Monoclinic Zn2Ga2Sn2Sb5As from first principles

This crystal was modelled from ZnGaSnSb3 (Imm2; itself a constructed crystal) by replacing 16.7% of the Sb by Bi in an ordered pattern, then replacing Bi by As.

Method
The geometry is from r2SCAN (500 eV cutoff) under symmetry constraints. Values from PBEsol, the hybrid HSEsol+SOC and the machine-learned potential PET-OMat-S follow a separate relaxation.

Computing times, on virtual CPUs of a shared AMD EPYC server
Method | k-points | One run
r2SCAN | 5×5×5 | 3.5 min on 1 CPU
PBEsol | 5×5×5 | 2.3 min on 1 CPU
r2SCAN+SOC | 5×5×5 | 2.3 min on 6 CPUs
HSE06 | 5×5×5 | 2 min on 8 CPUs
HSEsol+SOC | 5×5×5 | 9.7 min on 16 CPUs
PET-OMat-S | n/a | under 1 s on 1 CPU
One run is the wall time to compute the 12-atom cell from scratch, at fixed geometry with those k-points, plus any analysis of its bands, orbitals and charges, which differs between methods.

HSEsol+SOC tends to make a metal's bands too wide and its moments too large, so a GGA is often nearer to measurement. HSEsol is HSE06's screened hybrid on PBEsol in place of PBE. The density of states is a broadened average over interpolated bands, and can be 20% or more from the value at the Fermi level itself.

Structure
The crystal is monoclinic, C2 (No. 5), with a = 6.214 Å, b = 18.448 Å, c = 6.211 Å, β = 90.2°. Its sites are Zn 4c (0.249, 0.2497, 0.244); Ga 4c (0.262, 0.0929, 0.737); Sn 4c (0.242, 0.4237, 0.741); As 2b (0, 0.5134, 1/2); Sb 2a (0, 0.0162, 0), 2b (0, 0.8277, 1/2), 2a (0, 0.3300, 0), 2b (0, 0.1738, 1/2), 2a (0, 0.6719, 0).

Properties
Property | Method and value
Formation energy (eV/atom) | r2SCAN gives −0.132, PBEsol gives −0.037, PET-OMat-S gives −0.069
Volume per atom (Å³) | r2SCAN gives 29.67, PBEsol gives 29.26, HSEsol+SOC gives 28.83, PET-OMat-S gives 30.92
Bulk modulus (GPa) | PET-OMat-S gives 42
Density of states within 0.4 eV of E_F (states/eV per atom) | r2SCAN gives 0.08, PBEsol gives 0.13
Highest phonon at Γ (cm⁻¹) | r2SCAN gives 218, PBEsol gives 216, PET-OMat-S gives 204

It has no band gap in r2SCAN.

Stability
At 0 K, r2SCAN finds no imaginary vibration at the zone centre.